Relaxed structures: P63/mmc Re(0001) on R-3m RbHoSe2(0001)

9 cells of Re(0001) on 4 of RbHoSe2(0001), with [2-1-10] along [1-210]; the film is strained by +1.2% and +1.2% in the plane and −0.7% along its normal. The learned potential PET-MAD placed the film on the substrate, for up to three pairs of terminations. DFT then relaxed up to 6 Å on each side of the interface, with the rest of the substrate held and the rest of the film rigid, and the same atoms of each slab alone.

The interface (Ho12Rb12Re54Se24), relaxed in r2SCAN+rVV10:
102
Lattice="-8.3524 0 0 4.1762 -7.2334 0 0 0 51.2" pbc="T T F"
Rb -2.105 -3.631 6.821
Rb -4.193 -0.014 6.821
Se -4.188 -4.83 8.943
Se 0.01 -4.817 8.938
Se -6.276 -1.213 8.943
Se -2.079 -1.201 8.938
Ho -2.108 -6.039 10.512
Ho 2.1 -6.023 10.503
Ho -4.196 -2.423 10.512
Ho 0.012 -2.407 10.503
Se -2.088 -3.617 12.086
Se 2.088 -3.617 12.086
Se -4.176 0 12.086
Se 0 0 12.086
Rb -4.176 -4.822 14.484
Rb 0 -4.822 14.484
Rb -6.264 -1.206 14.484
Rb -2.088 -1.206 14.484
Se -2.088 -6.028 16.881
Se 2.088 -6.028 16.881
Se -4.176 -2.411 16.881
Se 0 -2.411 16.881
Ho -2.088 -3.617 18.433
Ho 2.088 -3.617 18.433
Ho -4.176 0 18.433
Ho 0 0 18.433
Se -4.176 -4.822 19.985
Se 0 -4.822 19.985
Se -6.264 -1.206 19.985
Se -2.088 -1.206 19.985
Rb -2.088 -6.028 22.382
Rb 2.088 -6.028 22.382
Rb -4.176 -2.411 22.382
Rb 0 -2.411 22.382
Se -4.17 -7.229 24.757
Se -6.258 -3.613 24.758
Se -2.093 -3.622 24.765
Se -4.182 -0.005 24.765
Ho -4.196 -4.83 26.343
Ho 0.012 -4.813 26.33
Ho -6.285 -1.213 26.344
Ho -2.076 -1.196 26.329
Se -2.099 -6.027 27.844
Se 2.086 -6.025 27.848
Se -4.189 -2.409 27.841
Se -0.005 -2.408 27.849
Rb -2.113 -3.618 30.084
Rb -4.183 0 30.088
Re -4.024 -5.045 33.538
Re -1.236 -5.045 33.547
Re 1.544 -5.041 33.536
Re -5.414 -2.633 33.536
Re -2.632 -2.63 33.549
Re 0.152 -2.632 33.538
Re -6.808 -0.22 33.537
Re -1.239 -0.22 33.534
Re -4.023 -0.223 33.554
Re -2.646 -5.841 35.612
Re 0.142 -5.837 35.614
Re 2.924 -5.839 35.609
Re -4.039 -3.43 35.612
Re -1.25 -3.427 35.613
Re 1.532 -3.427 35.61
Re -5.432 -1.02 35.613
Re -2.642 -1.016 35.615
Re 0.139 -1.016 35.61
Re -4.045 -5.031 37.912
Re -1.261 -5.031 37.911
Re 1.523 -5.031 37.911
Re -5.437 -2.62 37.913
Re -2.653 -2.62 37.911
Re 0.131 -2.62 37.911
Re -6.829 -0.209 37.913
Re -4.045 -0.209 37.911
Re -1.261 -0.208 37.911
Re -2.671 -5.825 40.055
Re 0.113 -5.825 40.055
Re 2.897 -5.825 40.055
Re -4.063 -3.414 40.055
Re -1.279 -3.414 40.055
Re 1.505 -3.414 40.055
Re -5.455 -1.003 40.055
Re -2.671 -1.003 40.055
Re 0.113 -1.003 40.055
Re -4.065 -5.023 42.306
Re -1.281 -5.023 42.306
Re 1.504 -5.023 42.306
Re -5.457 -2.612 42.306
Re -2.673 -2.612 42.306
Re 0.111 -2.612 42.306
Re -6.849 -0.201 42.306
Re -4.065 -0.201 42.306
Re -1.281 -0.201 42.306
Re -2.674 -5.825 44.395
Re 0.11 -5.825 44.395
Re 2.894 -5.825 44.395
Re -4.066 -3.414 44.395
Re -1.282 -3.414 44.395
Re 1.502 -3.414 44.395
Re -5.458 -1.003 44.395
Re -2.674 -1.003 44.395
Re 0.11 -1.003 44.395

The strained slab of P63/mmc Re(0001) alone (Re54), relaxed in r2SCAN+rVV10:
54
Lattice="-8.3524 0 0 4.1762 -7.2334 0 0 0 24" pbc="T T F"
Re -4.012 -5.055 6.578
Re -1.228 -5.055 6.578
Re 1.556 -5.055 6.578
Re -5.404 -2.644 6.578
Re -2.62 -2.644 6.578
Re 0.164 -2.644 6.578
Re -6.796 -0.233 6.578
Re -4.012 -0.233 6.578
Re -1.228 -0.233 6.578
Re -2.63 -5.853 8.647
Re 0.154 -5.853 8.647
Re 2.938 -5.853 8.647
Re -4.022 -3.442 8.647
Re -1.238 -3.442 8.647
Re 1.546 -3.442 8.647
Re -5.414 -1.031 8.647
Re -2.63 -1.031 8.647
Re 0.154 -1.031 8.647
Re -4.025 -5.048 10.939
Re -1.241 -5.048 10.939
Re 1.543 -5.048 10.939
Re -5.417 -2.637 10.939
Re -2.633 -2.637 10.939
Re 0.151 -2.637 10.939
Re -6.809 -0.226 10.939
Re -4.025 -0.226 10.939
Re -1.241 -0.226 10.939
Re -2.647 -5.844 13.092
Re 0.138 -5.844 13.092
Re 2.922 -5.844 13.092
Re -4.039 -3.433 13.092
Re -1.255 -3.433 13.092
Re 1.53 -3.433 13.092
Re -5.431 -1.022 13.092
Re -2.647 -1.022 13.092
Re 0.137 -1.022 13.092
Re -4.04 -5.042 15.344
Re -1.256 -5.042 15.344
Re 1.528 -5.042 15.344
Re -5.433 -2.631 15.344
Re -2.648 -2.631 15.344
Re 0.136 -2.631 15.344
Re -6.825 -0.22 15.344
Re -4.04 -0.22 15.344
Re -1.256 -0.22 15.344
Re -2.65 -5.845 17.432
Re 0.134 -5.845 17.432
Re 2.918 -5.845 17.432
Re -4.042 -3.433 17.432
Re -1.258 -3.433 17.432
Re 1.526 -3.433 17.432
Re -5.434 -1.022 17.432
Re -2.65 -1.022 17.432
Re 0.134 -1.022 17.432
